Relaxed structures from a DFT study of these cases:
- a (100) superlattice of rutile TiO2 and GeO2; 3 and 1 cation planes in turn, stress-free
- rutile GeO2; stress-free

They can include metastable forms, forms that only their symmetry keeps from distorting, and reference structures, such as a clean host or a free molecule. Many lattices were held, and may come from another functional. Learned potentials proposed many of the starting structures, and made any amorphous part.

A crystal, started in the rutile structure (GeTi3O8), relaxed in PBEsol with the lattice free:
{"group": "P2/m", "cell": {"a": 4.558, "b": 2.918, "c": 9.127, "beta": 90.22}, "sites": [["Ge", "1h", 0.5, 0.5, 0.5], ["O", "2m", 0.3022, 0, 0.0974], ["O", "2m", 0.3108, 0, 0.5958], ["O", "2n", 0.1946, 0.5, 0.8436], ["O", "2n", 0.2008, 0.5, 0.3533], ["Ti", "1e", 0.5, 0.5, 0], ["Ti", "2m", 0.0016, 0, 0.7457]]}

A crystal, started in the rutile structure (GeTi3O8), relaxed in r2SCAN+rVV10 with the lattice free:
{"group": "P2/m", "cell": {"a": 4.545, "b": 2.926, "c": 9.103, "beta": 90.25}, "sites": [["Ge", "1h", 0.5, 0.5, 0.5], ["O", "2m", 0.3019, 0, 0.0976], ["O", "2m", 0.311, 0, 0.5954], ["O", "2n", 0.1948, 0.5, 0.8433], ["O", "2n", 0.202, 0.5, 0.3539], ["Ti", "1e", 0.5, 0.5, 0], ["Ti", "2m", 0.0013, 0, 0.7452]]}

A crystal, started in the rutile structure (GeTi3O8), relaxed in LDA with the lattice free:
{"group": "P2/m", "cell": {"a": 4.517, "b": 2.898, "c": 9.047, "beta": 90.22}, "sites": [["Ge", "1h", 0.5, 0.5, 0.5], ["O", "2m", 0.3013, 0, 0.0976], ["O", "2m", 0.3108, 0, 0.596], ["O", "2n", 0.1956, 0.5, 0.8437], ["O", "2n", 0.2011, 0.5, 0.3537], ["Ti", "1e", 0.5, 0.5, 0], ["Ti", "2m", 0.0017, 0, 0.7457]]}
